Computed properties of ZrTa5Ru8Ga2 (P2/m)

This crystal was derived from Zr3Ru4Ga (R-3m; itself a constructed crystal) by replacing 83.3% of the Zr by Ta in an ordered pattern.

Method
We optimised the atoms and lattice with plane-wave r2SCAN, keeping the symmetry. We then ran the hybrid HSE06 on the result. For comparison we relaxed it with PBEsol.

Computing times, on virtual CPUs of a shared AMD EPYC server
Method | k-points | One run
r2SCAN | 10×6×6 | 2.6 min on 2 CPUs
PBEsol | 10×6×6 | 1.8 min on 2 CPUs
HSE06 | 10×6×6 | 84 s on 16 CPUs
One run is the wall time to compute the 16-atom cell from scratch, at fixed geometry with those k-points, plus any analysis of its bands, orbitals and charges, which differs between methods.

HSE06 tends to make a metal's bands too wide and its moments too large, so a GGA is often nearer to measurement. The density of states is a broadened average over interpolated bands, and can be 20% or more from the value at the Fermi level itself. The k-mesh alone changes the proportions of a cell here by 4.3%, so axial ratios and single lattice constants are uncertain by about that much.

Structure
data_ZrTa5Ru8Ga2
_symmetry_space_group_name_H-M 'P2/m'
_symmetry_Int_Tables_number 10
_cell_length_a 7.625
_cell_length_b 4.401
_cell_length_c 7.722
_cell_angle_alpha 90
_cell_angle_beta 109.18
_cell_angle_gamma 90
loop_
_atom_site_label
_atom_site_fract_x
_atom_site_fract_y
_atom_site_fract_z
Ga1 0 0.5 0.5
Ga2 0.5 0 0.5
Ta1 0 0 0
Zr1 0.5 0.5 0
Ta2 0.2445 0 0.7399
Ta3 0.2505 0.5 0.2587
Ru1 0.1246 0 0.3771
Ru2 0.3727 0.5 0.6208
Ru3 0.1196 0.5 0.8681
Ru4 0.3741 0 0.1333

Stability
At 0 K, the machine-learned potential PET-MAD-S 1.6 finds no imaginary vibration in a supercell of 32 atoms. Its r2SCAN energy of mixing from Zr3Ru4Ga and Ta3Ru4Ga in the R-3m structure is −6 meV/atom.

Properties
Method | Formation energy (eV/atom) | Volume per atom (Å³) | Density of states within 0.4 eV of E_F (states/eV per atom)
r2SCAN | −0.523 | 15.30 | 0.68
HSE06 | n/a | n/a | 0.51
PBEsol | −0.452 | 15.08 | 0.70

It has no band gap in r2SCAN, and the states at the Fermi level are mainly Ru d and Ta d. It has none in HSE06 either.